Relaxed structures from a DFT study of the etch step (*CH2)SiF2(CH3) + HCl(g) → *CH3 + SiClF2(CH3)(g) (HCl breaking the last Si-C back bond) on α-cristobalite SiO2(101) with 4.9 single silanols per nm²

They can include metastable forms, forms that only their symmetry keeps from distorting, and reference structures, such as a clean host or a free molecule. Many lattices were held, and may come from another functional. Learned potentials proposed many of the starting structures, and made any amorphous part.

A slab (2 C, 1 Cl, 2 F, 21 H, 63 O and 33 Si atoms), relaxed in r2SCAN+rVV10 with the first 40 atoms held:
122
Lattice="12.8567 0 0 -2.0524 12.6918 0 0 0 25" pbc="T T F"
H 7.08 2.814 6
H 3.353 5.987 6
H -0.375 9.16 6
H 8.755 12.333 6
H 1.73 0.184 6.474
H 10.859 3.357 6.474
H 7.132 6.53 6.474
H 3.405 9.703 6.474
O 5.86 1.102 7.332
O 2.133 4.275 7.332
O 11.262 7.448 7.332
O 7.535 10.621 7.332
Si 6.589 2.542 7.355
Si 2.862 5.715 7.355
Si -0.866 8.888 7.355
Si 8.264 12.061 7.355
Si 2.254 0.295 7.843
O 9.267 0.518 7.774
Si 11.383 3.467 7.843
O 5.539 3.691 7.774
Si 7.656 6.64 7.843
O 1.812 6.864 7.774
Si 3.929 9.813 7.843
O 10.941 10.037 7.774
O 0 2.816 7.898
O 9.129 5.989 7.898
O 5.402 9.162 7.898
O 1.675 12.335 7.898
Si 5.232 0.017 8.345
O 2.383 1.84 8.29
Si 1.505 3.19 8.345
O 11.512 5.013 8.29
Si 10.634 6.363 8.345
O 7.785 8.186 8.29
Si 6.907 9.536 8.345
O 4.058 11.358 8.29
O 7.806 2.577 8.414
O 4.078 5.75 8.414
O 0.351 8.923 8.414
O 9.481 12.096 8.414
Si 9.108 1.722 8.847
Si 10.776 11.238 8.849
O 10.409 2.678 8.866
Si 5.378 4.89 8.854
O 6.68 5.848 8.867
Si 1.651 8.067 8.859
O 2.955 9.021 8.867
O -0.772 12.188 8.869
O 5.273 0.637 9.831
O 1.535 3.831 9.824
O 10.661 7.009 9.821
O 6.902 10.169 9.832
O 8.932 1.146 10.344
O 5.189 4.292 10.346
O 10.53 10.671 10.341
O 1.455 7.529 10.373
O 0.107 2.14 11.23
O 9.167 5.359 11.212
Si 4.606 0.393 11.273
Si 0.871 3.569 11.266
Si 9.975 6.763 11.254
O 5.463 8.526 11.296
Si 6.248 9.943 11.289
O 1.759 11.671 11.263
O 3.572 1.601 11.566
O -0.16 4.765 11.605
O 8.967 7.977 11.589
O 5.249 11.163 11.642
Si 9.42 1.385 11.869
Si 5.657 4.505 11.884
Si 1.914 7.707 11.92
Si 11.041 10.852 11.864
O -0.346 10.204 12.013
O 10.882 0.758 12.129
O 7.135 3.905 12.142
O 9.545 2.955 12.226
O 5.758 6.073 12.239
O 3.387 7.099 12.151
O -1.663 12.41 12.271
O 5.749 0.426 12.416
Si 12.433 1.111 12.374
O 2.031 3.585 12.396
Si 8.68 4.312 12.357
O 11.13 6.755 12.387
Si 4.938 7.456 12.406
O 2.005 9.262 12.371
O 7.43 9.969 12.396
Si 1.167 10.642 12.366
Si 3.348 2.704 12.732
Si -0.406 5.891 12.746
Si 8.735 9.086 12.75
O 8.355 0.64 12.825
O 4.616 3.705 12.835
O 0.861 6.89 12.842
O 10.016 10.073 12.845
Si 5.051 12.295 12.799
O -0.197 1.803 13.833
O 8.908 4.994 13.821
O 1.296 11.453 13.777
O 5.146 8.062 13.895
H 3.235 0.974 14.133
O 3.033 1.922 14.131
H 0.709 1.768 14.174
H 9.818 4.959 14.154
O -0.771 5.166 14.16
H 6.057 8.136 14.21
O 8.381 8.355 14.16
H -0.405 4.287 14.317
H 8.73 7.467 14.306
H 3.933 10.994 14.492
C 4.867 11.569 14.474
H 5.681 10.852 14.641
H 1.209 10.979 14.62
H 6.992 2.259 14.746
H 5.348 1.852 15.245
C 6.399 1.804 15.544
Si 6.947 0.085 15.867
H 6.52 2.411 16.445
F 8.411 0.103 16.486
Cl 1.442 10.323 16.791
H 2.495 11.048 16.988
F 3.963 12.175 17.045

A slab (2 C, 1 Cl, 2 F, 21 H, 63 O and 33 Si atoms), relaxed in r2SCAN+rVV10 with the first 40 atoms held:
122
Lattice="12.8567 0 0 -2.0524 12.6918 0 0 0 25" pbc="T T F"
H 7.08 2.814 6
H 3.353 5.987 6
H -0.375 9.16 6
H 8.755 12.333 6
H 1.73 0.184 6.474
H 10.859 3.357 6.474
H 7.132 6.53 6.474
H 3.405 9.703 6.474
O 5.86 1.102 7.332
O 2.133 4.275 7.332
O 11.262 7.448 7.332
O 7.535 10.621 7.332
Si 6.589 2.542 7.355
Si 2.862 5.715 7.355
Si -0.866 8.888 7.355
Si 8.264 12.061 7.355
Si 2.254 0.295 7.843
O 9.267 0.518 7.774
Si 11.383 3.467 7.843
O 5.539 3.691 7.774
Si 7.656 6.64 7.843
O 1.812 6.864 7.774
Si 3.929 9.813 7.843
O 10.941 10.037 7.774
O 0 2.816 7.898
O 9.129 5.989 7.898
O 5.402 9.162 7.898
O 1.675 12.335 7.898
Si 5.232 0.017 8.345
O 2.383 1.84 8.29
Si 1.505 3.19 8.345
O 11.512 5.013 8.29
Si 10.634 6.363 8.345
O 7.785 8.186 8.29
Si 6.907 9.536 8.345
O 4.058 11.358 8.29
O 7.806 2.577 8.414
O 4.078 5.75 8.414
O 0.351 8.923 8.414
O 9.481 12.096 8.414
Si 9.109 1.721 8.85
Si 5.378 4.892 8.847
Si 10.777 11.238 8.848
O 10.409 2.679 8.864
O 6.681 5.847 8.866
Si 1.65 8.065 8.854
O 2.953 9.02 8.867
O -0.772 12.188 8.868
O 5.247 0.625 9.842
O 1.543 3.84 9.82
O 10.674 7.009 9.822
O 6.904 10.17 9.832
O 8.943 1.143 10.346
O 5.18 4.298 10.336
O 10.539 10.66 10.337
O 1.453 7.491 10.354
O 0.154 2.118 11.221
O 9.224 5.339 11.228
Si 4.632 0.396 11.316
Si 0.89 3.559 11.261
Si 10.009 6.753 11.263
O 5.475 8.528 11.296
Si 6.26 9.947 11.295
O 1.78 11.676 11.335
O 3.609 1.607 11.647
O -0.161 4.737 11.607
O 8.99 7.954 11.607
O 5.262 11.153 11.673
Si 9.45 1.359 11.87
Si 5.696 4.519 11.853
Si 1.941 7.659 11.89
Si 11.071 10.831 11.854
O -0.322 10.165 11.994
O 10.925 0.742 12.101
O 7.168 3.901 12.069
O 3.415 7.042 12.101
O 9.578 2.931 12.234
O 5.818 6.085 12.217
Si 8.706 4.28 12.346
O 2.04 9.214 12.323
O -1.622 12.386 12.262
O 5.796 0.434 12.431
Si 12.474 1.087 12.359
O 2.052 3.601 12.387
O 11.169 6.754 12.393
Si 4.953 7.442 12.384
O 7.452 9.951 12.394
Si 1.192 10.588 12.373
Si -0.381 5.867 12.749
O 8.414 0.599 12.83
Si 3.381 2.759 12.76
O 4.656 3.755 12.832
O 0.902 6.849 12.836
Si 8.76 9.078 12.751
O 10.045 10.06 12.841
Si 5.084 12.289 12.84
O -0.155 1.777 13.821
O 8.886 4.951 13.828
O 1.309 11.285 13.841
O 5.102 8.023 13.891
H 0.748 1.73 14.168
O 3.03 2.127 14.219
H 9.781 4.894 14.193
O -0.738 5.149 14.168
H 5.999 8.207 14.2
O 8.419 8.362 14.175
H -0.382 4.265 14.315
H 8.794 7.487 14.324
H 4.13 10.776 14.508
C 4.906 11.545 14.505
H 3.634 1.478 14.597
F 6.92 2.472 14.632
H 1.105 10.745 14.609
H 5.846 11.08 14.816
H 6.617 5.485 15.065
H 4.954 4.883 15.209
H 4.645 12.308 15.242
C 5.928 4.919 15.699
Si 6.586 3.241 15.973
H 5.819 5.443 16.652
F 7.923 3.271 16.817
Cl 5.274 2.039 16.977

A slab (2 C, 1 Cl, 2 F, 21 H, 63 O and 33 Si atoms), relaxed in r2SCAN+rVV10 with the first 40 atoms held:
122
Lattice="12.8567 0 0 -2.0524 12.6918 0 0 0 25" pbc="T T F"
H 7.08 2.814 6
H 3.353 5.987 6
H -0.375 9.16 6
H 8.755 12.333 6
H 1.73 0.184 6.474
H 10.859 3.357 6.474
H 7.132 6.53 6.474
H 3.405 9.703 6.474
O 5.86 1.102 7.332
O 2.133 4.275 7.332
O 11.262 7.448 7.332
O 7.535 10.621 7.332
Si 6.589 2.542 7.355
Si 2.862 5.715 7.355
Si -0.866 8.888 7.355
Si 8.264 12.061 7.355
Si 2.254 0.295 7.843
O 9.267 0.518 7.774
Si 11.383 3.467 7.843
O 5.539 3.691 7.774
Si 7.656 6.64 7.843
O 1.812 6.864 7.774
Si 3.929 9.813 7.843
O 10.941 10.037 7.774
O 0 2.816 7.898
O 9.129 5.989 7.898
O 5.402 9.162 7.898
O 1.675 12.335 7.898
Si 5.232 0.017 8.345
O 2.383 1.84 8.29
Si 1.505 3.19 8.345
O 11.512 5.013 8.29
Si 10.634 6.363 8.345
O 7.785 8.186 8.29
Si 6.907 9.536 8.345
O 4.058 11.358 8.29
O 7.806 2.577 8.414
O 4.078 5.75 8.414
O 0.351 8.923 8.414
O 9.481 12.096 8.414
Si 9.11 1.722 8.846
O 10.409 2.68 8.863
Si 5.379 4.891 8.852
O 6.679 5.851 8.865
Si 1.65 8.064 8.851
O 2.954 9.02 8.868
Si 10.777 11.237 8.852
O -0.772 12.188 8.867
O 5.238 0.633 9.838
O 1.539 3.845 9.816
O 10.671 7.018 9.816
O 6.89 10.173 9.833
O 8.951 1.143 10.343
O 1.456 7.463 10.339
O 10.541 10.662 10.342
O 5.205 4.304 10.35
O 0.166 2.126 11.231
O 9.191 5.356 11.2
Si 4.606 0.419 11.309
Si 0.89 3.574 11.262
Si 9.991 6.763 11.25
O 5.47 8.541 11.314
Si 6.263 9.957 11.303
O 1.753 11.705 11.335
O 3.6 1.64 11.64
O -0.17 4.748 11.599
O 8.975 7.969 11.588
O 5.262 11.16 11.699
Si 9.466 1.386 11.859
Si 5.697 4.518 11.879
Si 1.929 7.66 11.874
Si 11.078 10.83 11.861
O -0.313 10.174 11.991
O 10.93 0.763 12.114
O 7.17 3.908 12.134
O 3.404 7.039 12.111
O 9.585 2.957 12.215
O 5.816 6.092 12.232
O 2.064 9.224 12.247
Si 8.717 4.31 12.349
O -1.627 12.387 12.265
O 5.795 0.466 12.407
Si 12.486 1.096 12.371
O 2.056 3.641 12.379
O 11.146 6.755 12.383
Si 4.94 7.436 12.371
O 7.456 9.968 12.395
Si 1.204 10.588 12.373
Si -0.396 5.88 12.738
Si 8.759 9.08 12.748
O 8.411 0.64 12.819
Si 3.364 2.774 12.777
O 0.881 6.87 12.82
O 10.048 10.053 12.842
Si 5.081 12.33 12.821
O 4.657 3.752 12.851
O -0.14 1.783 13.83
O 8.947 4.996 13.812
O 5.083 8.035 13.893
O 1.357 11.213 13.858
H 9.859 4.965 14.141
H 0.766 1.743 14.174
O 2.977 2.125 14.209
O -0.763 5.166 14.156
H 5.983 8.168 14.228
O 8.387 8.349 14.156
H -0.365 4.305 14.336
H 8.744 7.464 14.306
C 4.894 11.729 14.546
H 3.576 1.501 14.645
H 6.859 2.461 14.557
H 1.578 10.598 14.57
H 4.155 10.921 14.595
H 3.719 8.441 14.927
H 5.856 11.32 14.883
C 7.177 2.016 15.505
H 8.268 1.96 15.494
F 4.828 0.524 15.618
Si 6.426 0.356 15.728
Cl 2.688 8.73 15.688
H 6.874 2.686 16.314
F 4.617 12.538 17.214

A slab (2 C, 1 Cl, 2 F, 21 H, 63 O and 33 Si atoms), relaxed in r2SCAN+rVV10 with the first 40 atoms held:
122
Lattice="12.8567 0 0 -2.0524 12.6918 0 0 0 25" pbc="T T F"
H 7.08 2.814 6
H 3.353 5.987 6
H -0.375 9.16 6
H 8.755 12.333 6
H 1.73 0.184 6.474
H 10.859 3.357 6.474
H 7.132 6.53 6.474
H 3.405 9.703 6.474
O 5.86 1.102 7.332
O 2.133 4.275 7.332
O 11.262 7.448 7.332
O 7.535 10.621 7.332
Si 6.589 2.542 7.355
Si 2.862 5.715 7.355
Si -0.866 8.888 7.355
Si 8.264 12.061 7.355
Si 2.254 0.295 7.843
O 9.267 0.518 7.774
Si 11.383 3.467 7.843
O 5.539 3.691 7.774
Si 7.656 6.64 7.843
O 1.812 6.864 7.774
Si 3.929 9.813 7.843
O 10.941 10.037 7.774
O 0 2.816 7.898
O 9.129 5.989 7.898
O 5.402 9.162 7.898
O 1.675 12.335 7.898
Si 5.232 0.017 8.345
O 2.383 1.84 8.29
Si 1.505 3.19 8.345
O 11.512 5.013 8.29
Si 10.634 6.363 8.345
O 7.785 8.186 8.29
Si 6.907 9.536 8.345
O 4.058 11.358 8.29
O 7.806 2.577 8.414
O 4.078 5.75 8.414
O 0.351 8.923 8.414
O 9.481 12.096 8.414
Si 1.644 8.063 8.849
Si 10.779 11.239 8.846
Si 9.11 1.723 8.85
O 10.41 2.678 8.864
Si 5.378 4.893 8.858
O 6.682 5.848 8.865
O 2.954 9.014 8.87
O -0.771 12.189 8.868
O 5.246 0.634 9.837
O 1.548 3.845 9.815
O 10.703 7.013 9.813
O 6.908 10.128 9.858
O 1.374 7.476 10.328
O 10.546 10.661 10.335
O 8.951 1.161 10.356
O 5.204 4.334 10.367
O 0.199 2.088 11.208
O 9.244 5.304 11.17
Si 10.033 6.717 11.238
Si 4.646 0.375 11.314
Si 0.913 3.54 11.259
O 5.501 8.477 11.35
Si 6.297 9.883 11.338
O 1.842 11.63 11.319
O -0.163 4.691 11.616
O 9 7.911 11.572
O 3.605 1.557 11.676
O 5.317 11.101 11.736
Si 1.923 7.608 11.843
Si -1.749 10.82 11.842
Si 9.475 1.371 11.875
Si 5.692 4.517 11.904
O 3.394 6.958 11.912
O -0.286 10.156 11.955
O 10.95 0.758 12.098
O 7.18 3.921 12.118
O 9.577 2.935 12.281
Si 8.726 4.303 12.342
O 5.782 6.068 12.348
O 2.061 9.156 12.289
O -1.607 12.369 12.273
O 5.844 0.428 12.396
Si 12.506 1.08 12.36
O 2.083 3.596 12.371
O 11.178 6.719 12.378
Si 4.868 7.407 12.399
O 7.491 9.863 12.445
Si 1.235 10.543 12.351
Si -0.376 5.832 12.747
Si 8.836 9.02 12.733
O 8.448 0.591 12.837
Si 3.38 2.721 12.786
O 0.911 6.807 12.825
O 10.09 10.03 12.823
Si 5.116 12.281 12.84
O 4.682 3.68 12.851
O -0.121 1.78 13.814
O 8.95 5.063 13.777
O 1.363 11.238 13.813
O 4.717 8.035 13.872
H 9.848 4.995 14.138
H 8.75 7.253 14.116
H 0.788 1.75 14.153
O 2.974 2.102 14.227
O -0.756 5.129 14.167
O 8.693 8.222 14.163
H -0.386 4.254 14.338
H 5.424 8.164 14.52
H 6.874 2.411 14.55
H 1.164 10.724 14.6
H 4.145 10.878 14.578
C 4.886 11.687 14.561
H 3.574 1.485 14.673
H 5.831 11.263 14.922
H 7.669 8.604 15.386
H 8.267 1.913 15.516
C 7.176 1.975 15.508
F 4.815 0.498 15.615
Si 6.415 0.319 15.732
H 6.863 2.654 16.306
Cl 6.707 8.824 16.273
F 4.583 12.51 17.226

A slab (2 C, 1 Cl, 2 F, 21 H, 63 O and 33 Si atoms), relaxed in r2SCAN+rVV10 with the first 40 atoms held:
122
Lattice="12.8567 0 0 -2.0524 12.6918 0 0 0 25" pbc="T T F"
H 7.08 2.814 6
H 3.353 5.987 6
H -0.375 9.16 6
H 8.755 12.333 6
H 1.73 0.184 6.474
H 10.859 3.357 6.474
H 7.132 6.53 6.474
H 3.405 9.703 6.474
O 5.86 1.102 7.332
O 2.133 4.275 7.332
O 11.262 7.448 7.332
O 7.535 10.621 7.332
Si 6.589 2.542 7.355
Si 2.862 5.715 7.355
Si -0.866 8.888 7.355
Si 8.264 12.061 7.355
Si 2.254 0.295 7.843
O 9.267 0.518 7.774
Si 11.383 3.467 7.843
O 5.539 3.691 7.774
Si 7.656 6.64 7.843
O 1.812 6.864 7.774
Si 3.929 9.813 7.843
O 10.941 10.037 7.774
O 0 2.816 7.898
O 9.129 5.989 7.898
O 5.402 9.162 7.898
O 1.675 12.335 7.898
Si 5.232 0.017 8.345
O 2.383 1.84 8.29
Si 1.505 3.19 8.345
O 11.512 5.013 8.29
Si 10.634 6.363 8.345
O 7.785 8.186 8.29
Si 6.907 9.536 8.345
O 4.058 11.358 8.29
O 7.806 2.577 8.414
O 4.078 5.75 8.414
O 0.351 8.923 8.414
O 9.481 12.096 8.414
Si 9.109 1.72 8.847
Si 1.646 8.064 8.849
Si 10.78 11.241 8.84
O 10.407 2.68 8.864
Si 5.378 4.891 8.857
O 6.681 5.849 8.865
O 2.953 9.016 8.869
O -0.771 12.191 8.867
O 5.253 0.639 9.835
O 1.555 3.852 9.812
O 10.662 7.003 9.827
O 6.913 10.145 9.849
O 8.957 1.111 10.332
O 1.395 7.482 10.334
O 10.559 10.657 10.327
O 5.204 4.314 10.358
O 0.173 2.121 11.194
Si 4.656 0.385 11.313
Si 0.913 3.559 11.255
O 9.229 5.338 11.254
Si 10.024 6.744 11.283
O 5.483 8.489 11.293
Si 6.286 9.893 11.319
O 1.854 11.639 11.316
O -0.147 4.725 11.61
O 3.612 1.565 11.673
O 9.02 7.953 11.652
O 5.297 11.104 11.721
Si 9.492 1.341 11.843
Si 1.948 7.618 11.848
Si -1.717 10.848 11.821
Si 5.709 4.497 11.89
O 3.416 6.963 11.939
O -0.265 10.16 11.951
O 10.965 0.721 12.079
O 7.184 3.875 12.103
O 9.605 2.912 12.184
O -1.552 12.402 12.22
Si 12.514 1.085 12.335
O 5.806 6.056 12.303
O 2.088 9.168 12.293
Si 1.255 10.55 12.349
O 5.85 0.438 12.401
O 2.077 3.593 12.372
Si 8.73 4.258 12.363
O 11.201 6.749 12.395
Si 4.915 7.405 12.361
O 7.474 9.885 12.429
O 8.463 0.582 12.823
Si 3.383 2.727 12.783
O 4.681 3.692 12.848
Si -0.356 5.854 12.751
O 0.933 6.828 12.835
Si 8.839 9.108 12.766
O 10.111 10.103 12.824
Si 5.123 12.283 12.83
O -0.118 1.766 13.8
O 4.959 8.102 13.818
O 1.377 11.245 13.812
O 8.919 4.859 13.856
H 0.792 1.74 14.137
O 2.984 2.104 14.226
H 9.827 4.942 14.179
O -0.713 5.148 14.176
H -0.356 4.265 14.329
O 8.695 8.472 14.273
H 6.916 2.403 14.534
H 5.317 7.608 14.571
H 1.228 10.72 14.601
H 4.178 10.871 14.578
C 4.911 11.687 14.555
H 3.588 1.489 14.666
H 9.514 8.438 14.776
H 5.866 11.267 14.897
H 7.598 7.408 15.178
H 8.281 1.928 15.544
C 7.19 1.977 15.504
F 4.836 0.489 15.605
Si 6.437 0.32 15.726
Cl 6.813 6.762 16.004
H 6.85 2.667 16.281
F 4.603 12.507 17.22

A slab (2 C, 1 Cl, 2 F, 21 H, 63 O and 33 Si atoms), relaxed in r2SCAN+rVV10 with the first 40 atoms held:
122
Lattice="12.8567 0 0 -2.0524 12.6918 0 0 0 25" pbc="T T F"
H 7.08 2.814 6
H 3.353 5.987 6
H -0.375 9.16 6
H 8.755 12.333 6
H 1.73 0.184 6.474
H 10.859 3.357 6.474
H 7.132 6.53 6.474
H 3.405 9.703 6.474
O 5.86 1.102 7.332
O 2.133 4.275 7.332
O 11.262 7.448 7.332
O 7.535 10.621 7.332
Si 6.589 2.542 7.355
Si 2.862 5.715 7.355
Si -0.866 8.888 7.355
Si 8.264 12.061 7.355
Si 2.254 0.295 7.843
O 9.267 0.518 7.774
Si 11.383 3.467 7.843
O 5.539 3.691 7.774
Si 7.656 6.64 7.843
O 1.812 6.864 7.774
Si 3.929 9.813 7.843
O 10.941 10.037 7.774
O 0 2.816 7.898
O 9.129 5.989 7.898
O 5.402 9.162 7.898
O 1.675 12.335 7.898
Si 5.232 0.017 8.345
O 2.383 1.84 8.29
Si 1.505 3.19 8.345
O 11.512 5.013 8.29
Si 10.634 6.363 8.345
O 7.785 8.186 8.29
Si 6.907 9.536 8.345
O 4.058 11.358 8.29
O 7.806 2.577 8.414
O 4.078 5.75 8.414
O 0.351 8.923 8.414
O 9.481 12.096 8.414
Si 9.11 1.722 8.846
Si 10.777 11.239 8.85
O 10.409 2.68 8.865
Si 5.379 4.891 8.853
O 6.68 5.849 8.865
Si 1.651 8.064 8.856
O 2.953 9.022 8.866
O -0.772 12.189 8.868
O 5.238 0.633 9.839
O 1.537 3.845 9.816
O 10.668 7.014 9.818
O 6.9 10.175 9.83
O 8.944 1.138 10.34
O 5.206 4.292 10.346
O 10.536 10.68 10.345
O 1.462 7.482 10.352
O 0.159 2.117 11.222
O 9.206 5.348 11.216
Si 4.613 0.401 11.307
Si 0.884 3.566 11.258
Si 9.998 6.76 11.258
O 5.477 8.522 11.287
Si 6.261 9.939 11.294
O 1.768 11.681 11.332
O -0.171 4.738 11.607
O 8.982 7.963 11.601
O 3.592 1.611 11.651
O 5.256 11.145 11.676
Si 9.46 1.368 11.857
Si 5.705 4.515 11.873
Si 1.947 7.664 11.89
Si 11.069 10.837 11.864
O -0.322 10.183 11.993
O 10.927 0.742 12.098
O 7.175 3.894 12.129
O 3.421 7.048 12.112
O 9.585 2.938 12.219
O 5.821 6.082 12.22
O 2.056 9.224 12.292
O -1.619 12.392 12.296
O 5.794 0.452 12.41
Si 12.473 1.096 12.367
O 2.052 3.615 12.375
Si 8.722 4.295 12.355
O 11.161 6.76 12.382
Si 4.961 7.443 12.389
O 7.451 9.961 12.391
Si 1.195 10.582 12.383
Si -0.386 5.879 12.742
O 8.408 0.617 12.818
Si 3.374 2.77 12.762
O 4.666 3.736 12.846
O 0.899 6.855 12.825
Si 8.755 9.081 12.754
O 10.04 10.062 12.843
Si 5.078 12.3 12.81
O -0.172 1.805 13.821
O 8.946 4.964 13.825
O 5.143 8.042 13.884
O 1.355 11.122 13.906
H 0.73 1.797 14.172
O 2.972 2.117 14.2
H 9.86 4.943 14.15
O -0.759 5.166 14.16
H 6.049 8.112 14.212
O 8.399 8.361 14.169
H 0.826 11.864 14.21
H -0.39 4.29 14.325
H 8.775 7.489 14.336
H 6.865 2.278 14.376
C 4.875 11.679 14.526
H 3.85 11.309 14.65
H 5.551 10.834 14.706
H 3.621 1.756 14.815
C 6.777 2.016 15.433
H 5.741 2.182 15.741
Si 7.31 0.285 15.778
H 7.398 2.715 16.002
F 8.867 0.256 16.088
Cl 3.537 0.367 16.861
H 4.744 0.001 17.146
F 4.556 12.541 17.169

A slab (1 C, 18 H, 63 O and 32 Si atoms), relaxed in r2SCAN+rVV10 with the first 40 atoms held:
114
Lattice="12.8567 0 0 -2.0524 12.6918 0 0 0 25" pbc="T T F"
H 7.08 2.814 6
H 3.353 5.987 6
H -0.375 9.16 6
H 8.755 12.333 6
H 1.73 0.184 6.474
H 10.859 3.357 6.474
H 7.132 6.53 6.474
H 3.405 9.703 6.474
O 5.86 1.102 7.332
O 2.133 4.275 7.332
O 11.262 7.448 7.332
O 7.535 10.621 7.332
Si 6.589 2.542 7.355
Si 2.862 5.715 7.355
Si -0.866 8.888 7.355
Si 8.264 12.061 7.355
Si 2.254 0.295 7.843
O 9.267 0.518 7.774
Si 11.383 3.467 7.843
O 5.539 3.691 7.774
Si 7.656 6.64 7.843
O 1.812 6.864 7.774
Si 3.929 9.813 7.843
O 10.941 10.037 7.774
O 0 2.816 7.898
O 9.129 5.989 7.898
O 5.402 9.162 7.898
O 1.675 12.335 7.898
Si 5.232 0.017 8.345
O 2.383 1.84 8.29
Si 1.505 3.19 8.345
O 11.512 5.013 8.29
Si 10.634 6.363 8.345
O 7.785 8.186 8.29
Si 6.907 9.536 8.345
O 4.058 11.358 8.29
O 7.806 2.577 8.414
O 4.078 5.75 8.414
O 0.351 8.923 8.414
O 9.481 12.096 8.414
Si 9.109 1.722 8.85
Si 10.776 11.238 8.849
O 10.409 2.678 8.863
Si 5.378 4.891 8.852
O 6.68 5.848 8.865
Si 1.65 8.066 8.855
O 2.954 9.021 8.867
O -0.772 12.187 8.869
O 5.263 0.627 9.839
O 1.539 3.836 9.822
O 10.672 7.016 9.817
O 6.901 10.167 9.833
O 8.94 1.153 10.35
O 5.19 4.294 10.343
O 10.53 10.665 10.339
O 1.446 7.508 10.36
O 0.128 2.129 11.224
O 9.179 5.357 11.192
Si 9.983 6.761 11.246
Si 4.617 0.399 11.296
Si 0.876 3.567 11.261
O 5.448 8.545 11.303
Si 6.25 9.954 11.295
O 1.759 11.681 11.304
O 3.592 1.614 11.598
O -0.168 4.752 11.598
O 8.97 7.97 11.58
O 5.269 11.181 11.656
Si 9.425 1.395 11.877
Si 5.671 4.521 11.875
Si 1.916 7.682 11.902
Si 11.041 10.842 11.862
O -0.347 10.188 12.01
O 10.891 0.77 12.136
O 7.146 3.916 12.127
O 3.389 7.07 12.123
O 9.558 2.968 12.231
O 5.78 6.092 12.217
Si 8.688 4.321 12.346
O 2.01 9.239 12.341
O -1.662 12.398 12.27
O 5.759 0.427 12.437
Si 12.446 1.107 12.37
O 2.035 3.603 12.391
O 11.136 6.751 12.383
Si 4.931 7.456 12.395
O 7.435 9.955 12.4
Si 1.169 10.616 12.363
Si 3.359 2.739 12.741
Si -0.406 5.879 12.74
Si 8.74 9.071 12.748
O 8.362 0.66 12.835
O 4.625 3.74 12.835
O 0.866 6.874 12.835
O 10.02 10.062 12.845
Si 5.067 12.303 12.83
O -0.164 1.801 13.828
O 8.915 5.032 13.8
O 1.291 11.362 13.814
O 5.098 8.043 13.897
H 0.755 1.788 14.139
H 9.821 4.985 14.142
O 3.011 2.006 14.158
O -0.765 5.155 14.155
H 8.684 7.4 14.238
H 6 8.167 14.22
O 8.414 8.324 14.157
H 3.394 1.13 14.289
H -0.415 4.267 14.297
H 4.107 10.803 14.505
C 4.908 11.546 14.491
H 1.069 10.846 14.594
H 5.838 11.044 14.772
H 4.693 12.308 15.245

A free molecule (1 C, 1 Cl, 2 F, 3 H and 1 Si atoms), relaxed in r2SCAN+rVV10:
8
pbc="F F F"
Si -0.46 -0.409 0.54
C 0.604 0.42 -0.693
H 1.277 1.13 -0.209
H 1.206 -0.319 -1.228
H -0.003 0.963 -1.42
F 0.408 -1.236 1.571
F -1.433 -1.441 -0.159
Cl -1.6 0.893 1.597
